Relaxed surfaces of MnSnNi2 (Fm-3m)

Miller indices refer to the conventional cell with roughly a = 6.0 Å. A slab's termination, or an adsorbate's site, needn't be the most stable one. Unless it was free, the lattice is the bulk crystal's, which may come from another functional.

A (110) slab (4 Mn, 8 Ni and 4 Sn atoms, net moment 17.7 μB), relaxed in RPBE:
16
Lattice="4.3284 0 0 0 6.1213 0 0 0 20.7727" pbc="T T F"
Sn 0 3.061 6.846
Mn 0 0 7.157
Ni 2.164 1.636 7.341
Ni 2.164 4.486 7.341
Ni 0 1.618 9.191
Ni 0 4.504 9.191
Sn 2.164 0 9.341
Mn 2.164 3.061 9.413
Mn 0 0 11.36
Sn 0 3.061 11.431
Ni 2.164 1.443 11.581
Ni 2.164 4.678 11.581
Ni 0 1.425 13.432
Ni 0 4.696 13.432
Mn 2.164 3.061 13.615
Sn 2.164 0 13.927

A (110) slab with C added as an adsorbate (1 C, 8 Mn, 16 Ni and 8 Sn atoms, net moment 34.6 μB), relaxed in RPBE with the first 16 atoms held:
33
Lattice="4.3284 6.1213 0 -4.3284 6.1213 0 0 0 20.7727" pbc="T T F"
Sn 0 3.061 5.596
Sn 0 9.182 5.596
Mn 0 0 5.907
Mn 0 6.121 5.907
Ni -2.164 4.486 6.091
Ni 2.164 4.486 6.091
Ni -2.164 7.757 6.091
Ni 2.164 7.757 6.091
Ni 0 1.618 7.941
Ni 0 4.504 7.941
Ni 0 7.739 7.941
Ni 0 10.625 7.941
Sn -2.164 6.121 8.091
Sn 2.164 6.121 8.091
Mn -2.164 3.061 8.163
Mn 2.164 3.061 8.163
Sn 0 3.061 10.147
Mn 0 6.163 10.117
Mn 0 12.201 10.117
Sn 0 9.182 10.191
Ni -2.141 4.658 10.346
Ni 2.141 4.658 10.346
Ni -2.187 7.585 10.346
Ni 2.187 7.585 10.346
Ni 0 7.617 12.213
Ni 0 10.747 12.213
Ni 0 1.283 12.286
Ni 0 4.838 12.286
Mn -1.998 3.061 12.45
Mn 1.998 3.061 12.45
Sn -2.164 6.121 12.664
Sn 2.164 6.121 12.664
C 0 3.061 12.78

A (110) slab with O added as an adsorbate (8 Mn, 16 Ni, 1 O and 8 Sn atoms, net moment 36.1 μB), relaxed in RPBE with the first 16 atoms held:
33
Lattice="4.3284 6.1213 0 -4.3284 6.1213 0 0 0 20.7727" pbc="T T F"
Sn 0 3.061 5.596
Sn 0 9.182 5.596
Mn 0 0 5.907
Mn 0 6.121 5.907
Ni -2.164 4.486 6.091
Ni 2.164 4.486 6.091
Ni -2.164 7.757 6.091
Ni 2.164 7.757 6.091
Ni 0 1.618 7.941
Ni 0 4.504 7.941
Ni 0 7.739 7.941
Ni 0 10.625 7.941
Sn -2.164 6.121 8.091
Sn 2.164 6.121 8.091
Mn -2.164 3.061 8.163
Mn 2.164 3.061 8.163
Mn -0.015 0.041 10.123
Mn -0.015 6.081 10.123
Sn -0.016 9.182 10.13
Sn -0.015 3.061 10.209
Ni 2.169 4.638 10.349
Ni -2.159 7.604 10.349
Ni -2.208 4.637 10.352
Ni 2.121 7.606 10.352
Ni -0.034 1.474 12.221
Ni -0.034 4.647 12.221
Ni -0.032 7.436 12.198
Ni -0.032 10.928 12.198
Mn -2.011 9.182 12.53
Mn 1.948 9.182 12.534
Sn -2.198 6.123 12.661
Sn 2.131 6.12 12.661
O -0.035 9.182 13.161

A (110) slab (8 Mn, 16 Ni and 8 Sn atoms, net moment 36.2 μB), relaxed in RPBE with the first 16 atoms held:
32
Lattice="4.3284 6.1213 0 -4.3284 6.1213 0 0 0 20.7727" pbc="T T F"
Sn 0 3.061 5.596
Sn 0 9.182 5.596
Mn 0 0 5.907
Mn 0 6.121 5.907
Ni -2.164 4.486 6.091
Ni 2.164 4.486 6.091
Ni -2.164 7.757 6.091
Ni 2.164 7.757 6.091
Ni 0 1.618 7.941
Ni 0 4.504 7.941
Ni 0 7.739 7.941
Ni 0 10.625 7.941
Sn -2.164 6.121 8.091
Sn 2.164 6.121 8.091
Mn -2.164 3.061 8.163
Mn 2.164 3.061 8.163
Mn -0.006 6.121 10.109
Mn 4.323 6.122 10.109
Sn -0.006 3.061 10.187
Sn -0.006 9.182 10.19
Ni -2.172 4.686 10.34
Ni 2.159 4.685 10.34
Ni -2.17 7.557 10.34
Ni 2.156 7.557 10.34
Ni -0.011 1.417 12.184
Ni -0.011 4.704 12.184
Ni -0.011 7.536 12.187
Ni -0.011 10.828 12.187
Mn 2.153 3.061 12.372
Mn 2.155 9.182 12.372
Sn -2.176 6.121 12.693
Sn 2.153 6.121 12.693
